Relaxed structures from a DFT study of Ta substituting for Si at the Σ11 (113)[1-10] symmetric tilt grain boundary in fluorite CoSi2

They can include metastable forms and reference structures, such as a clean host or a free molecule. Learned potentials proposed many of the starting structures, and made any amorphous part.

A periodic cell (Co60Si119Ta), relaxed in r2SCAN with the first 26 atoms held:
180
Lattice="9.3966 6.233 0 -5.638 6.233 0 0 0 24.167" pbc="T T T"
Si -1.751 3.025 0.036
Si 1.753 2.995 0.038
Si 3.632 9.229 0.038
Si 0.128 9.258 0.036
Si -3.774 4.719 1.103
Si 3.744 4.719 1.103
Si 0.012 4.784 1.135
Si 1.891 11.017 1.135
Si -1.89 6.442 1.382
Si 5.627 6.442 1.382
Si 0.009 0.153 1.489
Si 1.889 6.386 1.489
Si 1.903 6.186 22.574
Si 3.783 12.419 22.574
Si -1.891 6.326 22.694
Si 5.626 6.326 22.694
Co -0.003 2.228 22.853
Co 1.876 8.461 22.853
Si -3.765 4.527 23.04
Si 3.752 4.527 23.04
Si -0.001 4.692 23.037
Si 1.878 10.925 23.037
Co -3.831 6.83 24.094
Co 3.687 6.83 24.094
Co 0.06 6.886 24.142
Co 7.578 6.886 24.142
Co -1.874 4.111 2.029
Co 5.644 4.111 2.029
Co 1.871 4.047 2.053
Co 3.75 10.278 2.05
Si 1.882 1.769 2.289
Si -0.001 8.033 2.285
Si 3.764 7.999 2.283
Si 7.516 8.033 2.284
Si -0.014 3.494 3.282
Si 3.769 3.497 3.276
Si 1.868 9.722 3.282
Si 5.647 9.722 3.271
Co -1.876 7.447 3.449
Co -0.004 1.217 3.478
Co 1.881 7.447 3.477
Co 5.641 7.442 3.451
Si -1.883 5.206 4.047
Si 1.879 5.194 4.046
Si 5.643 5.199 4.05
Si 3.766 11.43 4.037
Si -3.754 6.887 4.719
Si -0.004 6.897 4.734
Si 3.765 6.884 4.718
Si 7.512 6.895 4.739
Co -3.757 4.633 5.242
Co -0.008 4.642 5.247
Co 1.89 10.871 5.243
Co 3.762 4.635 5.26
Si 0 2.338 5.543
Si -1.881 8.561 5.543
Si 1.88 8.565 5.544
Si 5.645 8.56 5.542
Si -1.882 4.065 6.435
Si 1.865 4.061 6.422
Si 5.654 4.073 6.428
Si 3.763 10.285 6.426
Co 1.874 1.754 6.726
Co -0.004 8.007 6.749
Co 3.76 7.98 6.725
Co 7.526 8.008 6.753
Si -3.769 5.74 7.23
Si -0.019 5.746 7.235
Si 7.569 5.749 7.223
Si 3.756 5.74 7.258
Si 0.001 1.186 7.948
Si -1.889 7.414 7.931
Si 1.878 7.427 7.94
Si 5.649 7.437 7.948
Co -1.903 5.185 8.499
Co 1.838 5.18 8.503
Co 5.709 5.202 8.493
Co 3.781 11.397 8.505
Si -1.895 2.893 8.737
Si 1.877 2.861 8.687
Si 0.033 9.106 8.727
Si 3.773 9.075 8.686
Si -0.096 4.597 9.642
Si -3.682 4.596 9.704
Si 1.841 10.826 9.679
Ta 3.841 4.605 9.763
Co 0.002 2.305 9.986
Co -1.903 8.444 9.996
Co 1.915 8.549 10.012
Co 5.617 8.527 10.027
Si -0.032 0.048 10.497
Si 1.82 6.265 10.526
Si -1.882 6.111 10.641
Si 5.749 6.189 10.654
Co 3.773 10.249 10.777
Si 1.862 1.52 10.945
Co 1.735 3.961 10.852
Si 3.765 7.728 10.937
Si 0.006 7.912 10.956
Si 7.523 7.963 10.978
Co 7.617 5.656 12.047
Si 3.648 3.206 12.139
Co -3.836 5.602 12.089
Co 0.028 5.636 12.061
Co 3.719 5.57 12.144
Si 2.022 9.481 12.125
Si 5.492 9.456 12.135
Si 0.032 3.228 12.159
Si 1.859 1.483 13.222
Si 3.745 7.706 13.212
Si 0 7.763 13.191
Si 7.534 7.758 13.212
Si -1.883 6.045 13.495
Si 5.655 6.049 13.514
Si 1.862 6.092 13.59
Si 3.75 12.332 13.607
Co -1.894 8.38 14.125
Co 1.882 8.432 14.138
Co 5.63 8.378 14.127
Co 0.006 2.192 14.171
Si -3.761 4.452 14.383
Si -0.011 4.48 14.396
Si 3.754 4.454 14.395
Si 1.876 10.712 14.382
Si -1.895 2.76 15.378
Si 1.888 2.758 15.389
Si -0.011 8.99 15.366
Si 3.764 8.984 15.382
Co -1.892 5.038 15.558
Co 1.874 5.034 15.587
Co 5.637 5.033 15.561
Co 3.759 11.258 15.588
Si -1.885 7.28 16.146
Si 1.878 7.286 16.136
Si 5.633 7.277 16.146
Si 0 1.046 16.153
Si -3.757 5.586 16.846
Si -0.012 5.599 16.819
Si 3.762 5.585 16.838
Si 7.511 5.597 16.821
Co -0.004 7.849 17.342
Co 7.512 7.847 17.348
Co 1.88 1.608 17.358
Co 3.757 7.839 17.352
Si -1.889 3.922 17.645
Si 5.632 3.92 17.645
Si 1.88 3.914 17.652
Si 3.762 10.143 17.652
Si -0.003 2.19 18.523
Si -1.878 8.416 18.533
Si 1.876 8.422 18.52
Si 5.636 8.415 18.534
Co -0.004 4.499 18.819
Co 1.878 10.731 18.82
Co -3.759 4.48 18.862
Co 3.758 4.481 18.858
Si -3.767 6.736 19.347
Si 0.006 6.742 19.338
Si 3.75 6.737 19.344
Si 7.522 6.741 19.341
Si -1.874 5.054 20.047
Si 1.872 5.053 20.041
Si 5.643 5.052 20.045
Si 3.752 11.286 20.043
Co -0.002 1.069 20.595
Co -1.877 7.29 20.595
Co 1.878 7.301 20.594
Co 5.638 7.289 20.595
Si 3.764 3.346 20.83
Si -0.009 3.385 20.765
Si 1.872 9.617 20.765
Si 5.643 9.578 20.832
Si 1.951 1.623 21.769
Si -0.08 7.878 21.787
Si 3.829 7.857 21.769
Si 7.436 7.878 21.788
Co 1.849 3.908 22.083
Co -1.855 3.959 22.099
Co 5.662 3.959 22.098
Co 3.729 10.141 22.084

A periodic cell (Co60Si119Ta), relaxed in r2SCAN with the first 26 atoms held:
180
Lattice="9.3966 6.233 0 -5.638 6.233 0 0 0 24.167" pbc="T T T"
Si -1.751 3.025 0.036
Si 1.753 2.995 0.038
Si 3.632 9.229 0.038
Si 0.128 9.258 0.036
Si -3.774 4.719 1.103
Si 3.744 4.719 1.103
Si 0.012 4.784 1.135
Si 1.891 11.017 1.135
Si -1.89 6.442 1.382
Si 5.627 6.442 1.382
Si 0.009 0.153 1.489
Si 1.889 6.386 1.489
Si 1.903 6.186 22.574
Si 3.783 12.419 22.574
Si -1.891 6.326 22.694
Si 5.626 6.326 22.694
Co -0.003 2.228 22.853
Co 1.876 8.461 22.853
Si -3.765 4.527 23.04
Si 3.752 4.527 23.04
Si -0.001 4.692 23.037
Si 1.878 10.925 23.037
Co -3.831 6.83 24.094
Co 3.687 6.83 24.094
Co 0.06 6.886 24.142
Co 7.578 6.886 24.142
Co -1.873 4.113 2.033
Co 5.645 4.111 2.035
Co 1.869 4.047 2.056
Co 3.749 10.283 2.055
Si 1.885 1.768 2.285
Si -0.003 8.036 2.291
Si 3.764 8.002 2.284
Si 7.523 8.034 2.288
Si -0.012 3.503 3.296
Si 3.768 3.502 3.278
Si 1.869 9.738 3.297
Si 5.648 9.726 3.271
Co 5.645 7.447 3.448
Co 0.008 1.223 3.493
Co -1.881 7.451 3.466
Co 1.881 7.455 3.476
Si 1.877 5.205 4.042
Si 3.759 11.433 4.045
Si -1.87 5.206 4.051
Si 5.643 5.208 4.057
Si -3.751 6.903 4.745
Si 0.004 6.9 4.737
Si 3.768 6.892 4.724
Si 7.51 6.903 4.737
Co -3.754 4.634 5.245
Co 0 4.642 5.275
Co 3.757 4.641 5.258
Co 1.886 10.887 5.274
Si -1.881 8.573 5.548
Si 1.89 8.574 5.54
Si 5.638 8.561 5.534
Si 0.01 2.339 5.558
Si 1.885 4.073 6.419
Si 5.64 4.084 6.442
Si -1.876 4.069 6.457
Si 3.754 10.306 6.453
Co 0.026 8.022 6.745
Co 3.765 8.009 6.726
Co 1.885 1.745 6.81
Co 7.499 8.008 6.755
Si -3.77 5.698 7.17
Si 0.006 5.748 7.261
Si 7.531 5.73 7.278
Si 3.759 5.761 7.25
Si -0.088 1.216 7.901
Si 5.624 7.418 7.946
Si -1.764 7.467 7.891
Si 1.896 7.456 7.942
Co 1.875 5.236 8.521
Co 5.642 5.189 8.518
Co -1.915 5.2 8.554
Co 3.801 11.437 8.58
Si -1.896 2.887 8.749
Si 1.857 3.06 8.678
Si 0.023 9.143 8.748
Si 3.763 9.094 8.691
Ta -3.7 6.949 9.509
Si -0.077 4.599 9.697
Si 3.84 4.612 9.722
Si 1.82 10.851 9.695
Si -3.669 4.419 9.801
Co -0.026 2.33 9.985
Co 5.598 8.446 10.021
Co -1.853 8.563 10.007
Co 1.91 8.553 10.001
Si 1.847 6.276 10.525
Si 5.642 6.114 10.648
Co 1.881 3.991 10.798
Si 9.303 6.232 10.792
Co 3.729 10.172 10.825
Si -1.764 6.056 10.852
Si 3.742 7.745 10.967
Si 7.506 7.933 10.975
Si 0.02 7.974 10.974
Si 0.151 3.24 12.094
Si 3.618 3.237 12.096
Co -3.823 5.536 12.091
Co 0.11 5.626 12.065
Co 3.685 5.599 12.077
Co 7.529 5.592 12.084
Si 1.949 9.434 12.148
Si 5.512 9.396 12.15
Si 1.867 1.487 12.95
Si 0.014 7.74 13.203
Si 3.731 7.691 13.24
Si 7.51 7.733 13.202
Si -1.889 6.034 13.508
Si 5.623 6.023 13.504
Si 1.873 6.079 13.613
Si 3.761 12.311 13.583
Co 0.037 2.151 14.072
Co -1.925 8.336 14.053
Co 5.621 8.347 14.14
Co 1.875 8.408 14.171
Si -3.766 4.432 14.369
Si 0.002 4.444 14.357
Si 3.749 4.417 14.36
Si 1.869 10.696 14.383
Si -1.869 2.732 15.347
Si 1.884 2.697 15.331
Si -0.042 8.968 15.356
Si 3.763 8.972 15.39
Co -1.88 5.004 15.532
Co 5.615 5.006 15.549
Co 1.879 4.992 15.578
Co 3.76 11.247 15.572
Si 0.013 1.038 16.104
Si -1.897 7.258 16.105
Si 1.875 7.253 16.148
Si 5.629 7.253 16.151
Si -3.75 5.564 16.821
Si -0.01 5.573 16.802
Si 3.754 5.564 16.838
Si 7.505 5.578 16.801
Co 1.88 1.587 17.337
Co -0.02 7.827 17.323
Co 7.526 7.831 17.32
Co 3.755 7.823 17.356
Si -1.885 3.903 17.631
Si 1.882 3.885 17.634
Si 5.625 3.901 17.638
Si 3.761 10.132 17.644
Si 0.003 2.174 18.509
Si -1.885 8.401 18.523
Si 1.865 8.408 18.512
Si 5.646 8.402 18.521
Co -3.757 4.469 18.847
Co -0.002 4.484 18.808
Co 1.875 10.719 18.808
Co 3.756 4.465 18.856
Si -3.767 6.727 19.334
Si 0.002 6.729 19.327
Si 3.747 6.723 19.344
Si 7.526 6.733 19.326
Si -1.873 5.043 20.037
Si 1.87 5.042 20.033
Si 5.642 5.044 20.038
Si 3.752 11.277 20.033
Co -0.001 1.061 20.59
Co -1.878 7.281 20.59
Co 1.873 7.296 20.591
Co 5.642 7.283 20.587
Si 3.763 3.337 20.829
Si -0.006 3.377 20.759
Si 1.87 9.612 20.759
Si 5.644 9.574 20.825
Si 1.949 1.62 21.762
Si -0.081 7.875 21.782
Si 3.829 7.853 21.761
Si 7.439 7.875 21.781
Co 1.85 3.906 22.083
Co -1.854 3.958 22.096
Co 5.662 3.957 22.097
Co 3.729 10.139 22.08

A periodic cell (Co60Si119Ta), relaxed in r2SCAN with the first 26 atoms held:
180
Lattice="9.3966 6.233 0 -5.638 6.233 0 0 0 24.167" pbc="T T T"
Si -1.751 3.025 0.036
Si 1.753 2.995 0.038
Si 3.632 9.229 0.038
Si 0.128 9.258 0.036
Si -3.774 4.719 1.103
Si 3.744 4.719 1.103
Si 0.012 4.784 1.135
Si 1.891 11.017 1.135
Si -1.89 6.442 1.382
Si 5.627 6.442 1.382
Si 0.009 0.153 1.489
Si 1.889 6.386 1.489
Si 1.903 6.186 22.574
Si 3.783 12.419 22.574
Si -1.891 6.326 22.694
Si 5.626 6.326 22.694
Co -0.003 2.228 22.853
Co 1.876 8.461 22.853
Si -3.765 4.527 23.04
Si 3.752 4.527 23.04
Si -0.001 4.692 23.037
Si 1.878 10.925 23.037
Co -3.831 6.83 24.094
Co 3.687 6.83 24.094
Co 0.06 6.886 24.142
Co 7.578 6.886 24.142
Co -1.872 4.111 2.027
Co 5.644 4.11 2.028
Co 1.869 4.046 2.051
Co 3.749 10.28 2.053
Si 1.88 1.767 2.281
Si -0.002 8.034 2.278
Si 3.764 8.002 2.281
Si 7.519 8.034 2.279
Si -0.012 3.494 3.285
Si 3.767 3.492 3.267
Si 1.867 9.728 3.283
Si 5.649 9.726 3.267
Co -1.878 7.446 3.442
Co 5.648 7.446 3.443
Co -0.003 1.218 3.479
Co 1.877 7.451 3.472
Si -1.875 5.206 4.044
Si 1.875 5.196 4.037
Si 5.641 5.205 4.043
Si 3.757 11.432 4.042
Si -3.753 6.886 4.714
Si -0.008 6.894 4.721
Si 3.768 6.881 4.696
Si 7.512 6.899 4.741
Co -3.751 4.638 5.238
Co 3.759 4.637 5.236
Co -0.002 4.643 5.253
Co 1.874 10.877 5.252
Si -0.006 2.336 5.547
Si -1.88 8.563 5.528
Si 1.872 8.571 5.535
Si 5.651 8.565 5.529
Si -1.881 4.076 6.434
Si 1.881 4.06 6.414
Si 5.631 4.071 6.425
Si 3.763 10.299 6.405
Co 1.883 1.757 6.715
Co -0.013 7.999 6.732
Co 3.77 7.984 6.684
Co 7.512 8.014 6.76
Si -3.76 5.749 7.228
Si 0.006 5.745 7.241
Si 3.754 5.743 7.229
Si 7.519 5.758 7.233
Si 0.005 1.211 7.935
Si -1.886 7.436 7.945
Si 1.889 7.405 7.872
Si 5.629 7.441 7.948
Co -1.877 5.204 8.504
Co 1.885 5.168 8.49
Co 5.625 5.207 8.494
Co 3.762 11.431 8.467
Si 3.777 9.104 8.626
Si -1.89 2.91 8.733
Si 1.89 2.862 8.666
Si -0.026 9.138 8.697
Si 1.805 10.86 9.638
Si -3.671 4.622 9.67
Si -0.067 4.634 9.667
Si 3.844 4.6 9.697
Co 1.903 8.539 9.867
Co 0.024 2.357 9.985
Co -1.896 8.518 10.015
Co 5.594 8.536 10.017
Si -0.031 0.095 10.446
Si 1.868 6.285 10.463
Si -1.871 6.159 10.616
Si 5.637 6.175 10.597
Co 3.781 10.293 10.711
Co 1.882 4.019 10.761
Si 1.874 1.565 10.948
Si 0.02 7.931 10.93
Si 3.728 7.811 10.952
Si 7.516 7.982 10.956
Co 3.689 5.614 12.049
Co 0.077 5.68 12.006
Co 7.577 5.681 11.982
Si 3.611 3.238 12.121
Si 0.131 3.254 12.122
Co -3.819 5.618 12.053
Ta 1.915 9.467 12.104
Si 5.483 9.493 12.118
Si 1.861 1.467 13.217
Si 3.698 7.707 13.235
Si 0.041 7.758 13.21
Si 7.519 7.771 13.188
Si -1.873 6.038 13.457
Si 5.631 6.035 13.468
Si 1.872 6.084 13.608
Si 3.739 12.325 13.581
Co 0.002 2.198 14.143
Co -1.88 8.366 14.105
Co 5.606 8.375 14.108
Co 1.87 8.416 14.276
Si 3.763 4.438 14.381
Si -3.768 4.455 14.375
Si -0.007 4.472 14.383
Si 1.875 10.712 14.485
Si 1.891 2.74 15.383
Si -1.901 2.757 15.359
Si -0.049 8.991 15.408
Si 3.784 8.991 15.421
Co -1.886 5.039 15.529
Co 1.882 5.007 15.584
Co 5.611 5.053 15.566
Co 3.769 11.28 15.6
Si 0.003 1.064 16.147
Si -1.886 7.279 16.143
Si 1.878 7.245 16.216
Si 5.629 7.292 16.15
Si -3.747 5.591 16.842
Si -0.014 5.592 16.813
Si 7.505 5.612 16.83
Si 3.756 5.589 16.856
Co 7.513 7.86 17.338
Co 1.884 1.611 17.358
Co -0.019 7.841 17.369
Co 3.766 7.843 17.385
Si -1.887 3.93 17.635
Si 1.882 3.909 17.657
Si 5.623 3.923 17.658
Si 3.768 10.154 17.665
Si -0.001 2.191 18.52
Si -1.886 8.418 18.547
Si 1.872 8.424 18.533
Si 5.647 8.421 18.543
Co -0.006 4.501 18.817
Co 1.876 10.735 18.817
Co -3.751 4.486 18.863
Co 3.754 4.482 18.87
Si -3.767 6.74 19.347
Si 7.524 6.746 19.337
Si 0.002 6.739 19.358
Si 3.751 6.735 19.364
Si 1.868 5.052 20.048
Si 3.753 11.289 20.043
Si -1.873 5.055 20.05
Si 5.644 5.055 20.051
Co -0.001 1.07 20.595
Co -1.88 7.291 20.603
Co 1.876 7.301 20.6
Co 5.644 7.291 20.6
Si 3.762 3.346 20.836
Si -0.008 3.385 20.764
Si 1.871 9.62 20.767
Si 5.646 9.581 20.833
Si 1.949 1.622 21.773
Si -0.081 7.879 21.791
Si 3.831 7.857 21.771
Si 7.439 7.878 21.79
Co 1.849 3.907 22.086
Co -1.854 3.959 22.099
Co 5.662 3.959 22.099
Co 3.729 10.142 22.082

A periodic cell (Co60Si119Ta), relaxed in r2SCAN with the first 26 atoms held:
180
Lattice="9.3966 6.233 0 -5.638 6.233 0 0 0 24.167" pbc="T T T"
Si -1.751 3.025 0.036
Si 1.753 2.995 0.038
Si 3.632 9.229 0.038
Si 0.128 9.258 0.036
Si -3.774 4.719 1.103
Si 3.744 4.719 1.103
Si 0.012 4.784 1.135
Si 1.891 11.017 1.135
Si -1.89 6.442 1.382
Si 5.627 6.442 1.382
Si 0.009 0.153 1.489
Si 1.889 6.386 1.489
Si 1.903 6.186 22.574
Si 3.783 12.419 22.574
Si -1.891 6.326 22.694
Si 5.626 6.326 22.694
Co -0.003 2.228 22.853
Co 1.876 8.461 22.853
Si -3.765 4.527 23.04
Si 3.752 4.527 23.04
Si -0.001 4.692 23.037
Si 1.878 10.925 23.037
Co -3.831 6.83 24.094
Co 3.687 6.83 24.094
Co 0.06 6.886 24.142
Co 7.578 6.886 24.142
Co -1.873 4.108 2.029
Co 5.645 4.108 2.03
Co 1.87 4.045 2.053
Co 3.749 10.278 2.053
Si 1.882 1.766 2.286
Si -0.001 8.031 2.283
Si 3.762 7.999 2.286
Si 7.516 8.031 2.283
Si -0.013 3.487 3.284
Si 3.768 3.487 3.271
Si 1.868 9.721 3.286
Si 5.647 9.719 3.27
Co -1.875 7.44 3.448
Co 5.642 7.44 3.45
Co -0.004 1.212 3.479
Co 1.877 7.445 3.479
Si 1.878 5.19 4.045
Si 3.757 11.423 4.045
Si -1.878 5.197 4.05
Si 5.64 5.196 4.052
Si -3.754 6.874 4.712
Si -0.006 6.887 4.736
Si 3.764 6.876 4.718
Si 7.511 6.888 4.739
Co -3.759 4.624 5.244
Co 3.76 4.625 5.246
Co -0.003 4.631 5.253
Co 1.88 10.865 5.255
Si -0.007 2.325 5.547
Si -1.874 8.551 5.54
Si 1.877 8.558 5.548
Si 5.643 8.55 5.543
Si 1.878 4.048 6.419
Si -1.883 4.052 6.431
Si 5.637 4.054 6.43
Si 3.76 10.281 6.424
Co 1.877 1.737 6.712
Co 3.759 7.972 6.722
Co 0.001 7.989 6.754
Co 7.516 7.988 6.76
Si -3.769 5.728 7.238
Si 0.006 5.733 7.243
Si 3.752 5.729 7.24
Si 7.529 5.732 7.246
Si 0.005 1.183 7.945
Si -1.886 7.412 7.933
Si 1.883 7.418 7.947
Si 5.632 7.416 7.951
Co -1.886 5.176 8.488
Co 1.876 5.169 8.492
Co 5.641 5.177 8.489
Co 3.761 11.399 8.502
Si -1.883 2.891 8.731
Si 1.885 2.85 8.659
Si -0.002 9.121 8.728
Si 3.764 9.082 8.67
Si -3.679 4.59 9.689
Si -0.074 4.617 9.668
Si 3.835 4.592 9.665
Si 1.807 10.847 9.675
Co 0.035 2.333 9.984
Co -1.905 8.497 9.981
Co 5.614 8.515 10.003
Co 1.904 8.564 9.994
Si -0.016 0.054 10.475
Si 1.862 6.286 10.472
Si -1.876 6.138 10.586
Si 5.655 6.161 10.574
Co 1.883 4.004 10.746
Co 3.759 10.231 10.76
Si 1.882 1.551 10.95
Si 0.001 7.928 10.941
Si 7.531 7.944 10.938
Si 3.759 7.786 10.961
Si 3.679 3.159 12.039
Co -3.829 5.577 12.028
Co 0.055 5.633 11.973
Co 3.717 5.576 11.989
Co 7.612 5.654 11.986
Si 0.118 3.246 12.114
Si 5.511 9.447 12.109
Si 2.006 9.49 12.119
Si 1.861 1.427 13.215
Si 0.014 7.741 13.178
Si 3.756 7.655 13.233
Si 7.543 7.774 13.169
Si -1.875 5.993 13.43
Si 5.729 6.063 13.427
Si 1.811 6.118 13.547
Si 3.748 12.316 13.561
Co 0.006 2.185 14.135
Co -1.884 8.29 14.12
Co 1.892 8.43 14.126
Co 5.645 8.38 14.106
Ta 3.758 4.465 14.296
Si -3.757 4.445 14.358
Si -0.027 4.458 14.393
Si 1.908 10.695 14.391
Si -1.887 2.753 15.363
Si 1.878 2.752 15.372
Si 0.006 8.987 15.361
Si 3.779 8.98 15.367
Co -1.9 5.032 15.544
Co 1.832 5.054 15.589
Co 5.68 5.058 15.555
Co 3.784 11.266 15.567
Si 0.004 1.055 16.136
Si 1.869 7.303 16.147
Si 5.652 7.296 16.148
Si -1.881 7.271 16.159
Si -3.753 5.593 16.846
Si -0.034 5.617 16.836
Si 3.761 5.607 16.825
Si 7.545 5.613 16.831
Co 1.882 1.621 17.35
Co 7.531 7.866 17.346
Co -0.011 7.876 17.351
Co 3.761 7.857 17.351
Si -1.884 3.93 17.639
Si 5.649 3.944 17.645
Si 3.768 10.156 17.643
Si 1.867 3.928 17.653
Si 0.007 2.201 18.528
Si -1.885 8.429 18.536
Si 1.881 8.433 18.524
Si 5.645 8.424 18.531
Co -0.01 4.508 18.831
Co 3.76 4.495 18.844
Co 1.892 10.741 18.827
Co -3.755 4.488 18.861
Si -3.766 6.746 19.343
Si 3.751 6.75 19.343
Si 0.008 6.752 19.339
Si 7.526 6.751 19.338
Si 1.873 5.059 20.042
Si 5.648 5.057 20.044
Si 3.762 11.293 20.047
Si -1.879 5.063 20.053
Co 0 1.071 20.596
Co -1.877 7.298 20.595
Co 1.882 7.305 20.596
Co 5.64 7.291 20.592
Si -0.01 3.389 20.77
Si 3.765 3.357 20.825
Si 1.874 9.622 20.767
Si 5.645 9.581 20.83
Si 1.95 1.626 21.767
Si -0.08 7.882 21.784
Si 3.832 7.858 21.769
Si 7.439 7.878 21.785
Co 1.851 3.91 22.082
Co -1.856 3.961 22.1
Co 5.663 3.962 22.097
Co 3.73 10.141 22.085

A slab (Co60Si119Ta, net moment 1.2 μB), relaxed in r2SCAN with the first 26 atoms held:
180
Lattice="9.3966 6.233 0 -5.638 6.233 0 0 0 36.9" pbc="T T F"
Si 1.898 6.158 16.86
Si 3.777 12.391 16.86
Si -1.894 6.297 16.988
Si 5.623 6.297 16.988
Co -0.006 2.196 17.152
Co 1.874 8.429 17.152
Si -3.769 4.502 17.34
Si 3.748 4.502 17.34
Si -0.004 4.662 17.339
Si 1.875 10.895 17.339
Co -3.834 6.801 18.39
Co 3.683 6.801 18.39
Co 0.057 6.857 18.439
Co 7.574 6.857 18.439
Si -1.757 2.994 18.504
Si 1.75 2.966 18.503
Si 0.123 9.226 18.504
Si 3.63 9.199 18.503
Si -3.775 4.689 19.567
Si 3.742 4.689 19.567
Si 0.009 4.753 19.599
Si 1.889 10.986 19.599
Si -1.894 6.41 19.857
Si 5.624 6.41 19.857
Si 0.006 0.122 19.954
Si 1.886 6.355 19.954
Si -0.329 3.436 6.492
Si 1.727 9.554 6.467
Co 0.165 5.563 6.778
Co 7.282 5.574 6.765
Si 7.516 7.918 7.099
Si 0.088 7.891 7.242
Si 3.603 8.045 7.214
Si -1.708 6.089 7.648
Si 9.131 6.158 7.717
Si 1.972 6.232 7.913
Si 5.508 6.02 8.006
Co 5.577 8.276 8.215
Co 0.003 2.198 8.377
Co -1.848 8.372 8.389
Si -3.743 4.201 8.59
Co 1.878 8.482 8.567
Si 3.788 4.404 8.721
Si 0.022 4.477 8.754
Si 1.841 10.72 8.76
Ta -3.776 6.717 8.895
Si -1.915 2.704 9.521
Si 1.884 2.922 9.538
Si -0.04 8.97 9.633
Si 3.797 8.969 9.62
Co -1.911 5 9.89
Co 1.917 5.082 9.932
Co 3.801 11.261 9.887
Co 5.617 4.994 10.021
Si 5.616 7.267 10.328
Si -0.116 1.068 10.444
Si -1.769 7.28 10.438
Si 1.884 7.288 10.447
Si -0.004 5.568 11.114
Si 7.526 5.561 11.131
Si -3.753 5.52 11.241
Si 3.76 5.592 11.198
Co 1.877 1.587 11.516
Co 3.787 7.85 11.62
Co 7.473 7.842 11.574
Co 0.001 7.818 11.653
Si -1.883 3.883 11.931
Si 1.888 3.881 11.942
Si 3.761 10.129 11.937
Si 5.628 3.861 12.009
Si -0.003 2.167 12.778
Si -1.904 8.394 12.816
Si 1.892 8.398 12.816
Si 5.642 8.393 12.832
Co -0.001 4.461 13.103
Co 1.89 10.707 13.126
Co -3.761 4.449 13.181
Co 3.743 4.443 13.182
Si -3.767 6.732 13.584
Si 0.008 6.706 13.639
Si 3.756 6.715 13.617
Si 7.513 6.727 13.599
Si -1.87 5.02 14.344
Si 1.863 5.025 14.344
Si 5.643 5.026 14.35
Si 3.751 11.265 14.351
Co 0.002 1.055 14.857
Co -1.891 7.261 14.871
Co 1.88 7.276 14.884
Co 5.639 7.261 14.886
Si 3.757 3.311 15.139
Si -0.009 3.36 15.058
Si 5.643 9.546 15.136
Si 1.873 9.59 15.067
Si 1.944 1.595 16.058
Si -0.086 7.848 16.073
Si 3.83 7.828 16.065
Si 7.441 7.851 16.067
Co -1.856 3.93 16.397
Co 1.844 3.88 16.384
Co 5.66 3.926 16.398
Co 3.726 10.112 16.384
Co 1.869 4.016 20.517
Co -1.877 4.079 20.499
Co 5.641 4.079 20.499
Co 3.748 10.248 20.517
Si 1.879 1.737 20.758
Si -0.006 8 20.758
Si 3.758 7.97 20.759
Si 7.512 7.999 20.757
Si -0.013 3.453 21.745
Si 3.764 3.459 21.744
Si 1.866 9.687 21.746
Si 5.644 9.692 21.745
Co -0.004 1.18 21.95
Co -1.881 7.415 21.93
Co 1.875 7.413 21.95
Co 5.636 7.415 21.93
Si -1.888 5.171 22.52
Si 1.877 5.164 22.509
Si 5.63 5.171 22.52
Si 3.756 11.397 22.509
Si -3.758 6.849 23.203
Si 3.76 6.849 23.203
Si -0.007 6.862 23.221
Si 7.51 6.862 23.22
Co -3.765 4.594 23.724
Co -0.001 4.602 23.704
Co 3.753 4.593 23.724
Co 1.878 10.835 23.704
Si -0.01 2.302 24.013
Si -1.891 8.521 24.029
Si 1.869 8.535 24.013
Si 5.626 8.521 24.03
Si -1.874 4.028 24.889
Si 1.869 4.01 24.886
Si 5.643 4.028 24.89
Si 3.748 10.243 24.887
Co 1.843 1.705 25.224
Co 3.723 7.938 25.224
Co 0.012 7.976 25.238
Co 7.529 7.976 25.238
Si -3.77 5.705 25.711
Si 0.033 5.729 25.675
Si 3.747 5.706 25.711
Si 7.55 5.729 25.675
Si -1.886 7.408 26.417
Si 5.631 7.408 26.418
Si -0.024 1.167 26.505
Si 1.855 7.4 26.505
Co 1.842 5.126 26.946
Co -1.815 5.177 26.904
Co 5.702 5.177 26.904
Co 3.721 11.359 26.947
Si 1.808 2.824 27.175
Si -1.876 2.876 27.232
Si 0.004 9.109 27.232
Si 3.687 9.058 27.175
Si -3.681 4.613 28.012
Si 3.836 4.613 28.012
Si -0.068 4.551 28.167
Si 1.812 10.784 28.167
Co -1.944 8.6 28.337
Co 5.573 8.6 28.337
Co -0.042 2.299 28.575
Co 1.836 8.532 28.575
Si 0.01 0.061 28.933
Si -1.862 6.331 28.938
Si 1.89 6.294 28.932
Si 5.655 6.332 28.938
Co 1.912 3.968 29.229
Co 3.792 10.201 29.23
Si 1.911 1.695 29.65
Si 3.79 7.928 29.65
Si -0.124 8.047 29.569
Si 7.393 8.047 29.569
Co -3.761 5.688 29.964
Co 3.756 5.688 29.964
Si 3.922 3.505 30.415
Si 5.802 9.738 30.415
